Relaxed structures: Pbcn CaNb2O6(010) on P42/nmc ZrO2(001)

1 cell of CaNb2O6(010) on 6 of ZrO2(001), with [001] along [110]; the film is strained by +1.8% and −2.3% in the plane and +0.3% along its normal. The learned potential PET-MAD placed the film on the substrate, for up to three pairs of terminations. DFT then relaxed up to 6 Å on each side of the interface, with the rest of the substrate held and the rest of the film rigid, and the same atoms of each slab alone.

The strained slab of Pbcn CaNb2O6(010) alone (14 Ca, 28 Nb and 84 O atoms), relaxed in r2SCAN+rVV10:
126
Lattice="3.5958 3.5958 0 -10.7875 10.7875 0 0 0 33.6" pbc="T T F"
O -2.162 3.562 7.187
O 2.36 3.64 7.195
O -4.773 7.346 7.288
O -5.816 10.637 7.285
O -1.737 6.865 7.642
O -8.852 11.117 7.648
Ca -7.095 7.194 7.971
Ca 0.097 3.601 8.075
Nb 0.098 7.064 8.348
Nb 0.098 0.134 8.359
Nb -3.485 7.098 8.484
Nb -7.102 10.887 8.483
O -3.866 5.23 9.041
O -6.714 12.75 9.04
O -3.181 8.894 9.135
O -7.401 9.089 9.136
O -0.122 1.729 9.213
O 0.333 5.476 9.209
O -5.032 7.137 10.029
O -5.547 10.845 10.027
O 2.017 3.22 10.06
O -1.796 3.982 10.061
O -2.054 6.941 10.408
O -8.528 11.044 10.41
Nb -8.753 8.969 10.71
Nb -1.828 9.012 10.712
Ca -1.694 1.803 10.956
Ca -5.291 8.991 11.27
Nb -1.89 5.261 11.358
Nb -8.69 12.723 11.357
O -3.844 5.002 11.794
O -6.737 12.978 11.794
O -7.476 8.647 11.918
O -3.107 9.335 11.918
O 0.342 1.667 12.083
O -0.133 5.532 12.082
O 2.103 3.43 12.877
O -1.894 3.766 12.878
O -4.899 7.472 13.019
O -5.681 10.508 13.023
O -2.06 6.689 13.258
O -8.52 11.294 13.256
Nb -0.049 7.011 13.577
Nb -10.531 10.974 13.579
Ca -7.087 7.197 13.778
Ca 0.106 3.6 14.067
Nb -3.691 7.039 14.258
Nb -6.892 10.944 14.259
O -4.016 5.036 14.582
O -6.575 12.947 14.583
O -0.184 1.402 14.81
O 0.391 5.794 14.809
O -3.345 8.791 14.967
O -7.237 9.192 14.969
O -5.141 6.992 15.748
O -5.441 10.991 15.748
O 1.617 3.199 15.906
O -1.41 3.997 15.907
O -2.215 6.832 16.13
O -8.374 11.149 16.132
Nb -1.893 8.835 16.454
Nb -8.691 9.146 16.455
Ca -1.692 1.801 16.65
Ca -5.291 8.992 16.937
Nb -1.847 5.214 17.14
Nb -8.732 12.77 17.14
O -3.858 4.888 17.457
O -6.723 13.09 17.459
O -7.481 8.713 17.694
O -3.1 9.268 17.694
O 0.305 1.632 17.84
O -0.096 5.562 17.84
O 2.103 3.43 18.63
O -1.894 3.766 18.631
O -4.899 7.472 18.772
O -5.681 10.508 18.776
O -2.06 6.689 19.011
O -8.52 11.294 19.009
Nb -0.049 7.011 19.331
Nb -10.531 10.974 19.332
Ca -7.087 7.197 19.531
Ca 0.106 3.6 19.821
Nb -3.691 7.039 20.012
Nb -6.892 10.944 20.013
O -4.016 5.036 20.335
O -6.575 12.947 20.337
O -0.184 1.402 20.563
O 0.391 5.794 20.562
O -3.345 8.791 20.72
O -7.237 9.192 20.722
O -5.154 6.975 21.5
O -5.431 11.011 21.503
O 1.562 3.207 21.676
O -1.361 3.99 21.668
O -2.143 6.84 21.817
O -8.447 11.144 21.817
Nb -1.855 8.827 22.227
Nb -8.731 9.158 22.229
Ca -1.696 1.802 22.345
Ca -5.295 8.992 22.668
Nb 1.929 1.932 22.871
Nb -1.724 5.263 22.866
O -3.772 4.999 23.202
O -6.811 12.98 23.205
O -7.484 8.86 23.488
O -3.102 9.124 23.484
O 0.205 1.561 23.578
O -0.002 5.632 23.573
O -1.822 3.882 24.448
O 2.028 3.308 24.457
O -5.088 7.46 24.461
O -5.496 10.517 24.461
O -1.913 6.86 24.553
O -8.669 11.122 24.554
Nb -0.008 7.169 25.105
Nb -10.574 10.809 25.11
Nb -3.597 7.115 25.423
Ca -7.091 7.189 25.374
Nb -6.987 10.861 25.425
Ca 0.099 3.592 25.562
O -3.799 5.27 26.065
O -6.781 12.708 26.067
O -0.015 1.323 26.294
O 0.226 5.866 26.285
O -3.454 8.532 26.485
O -7.128 9.445 26.488
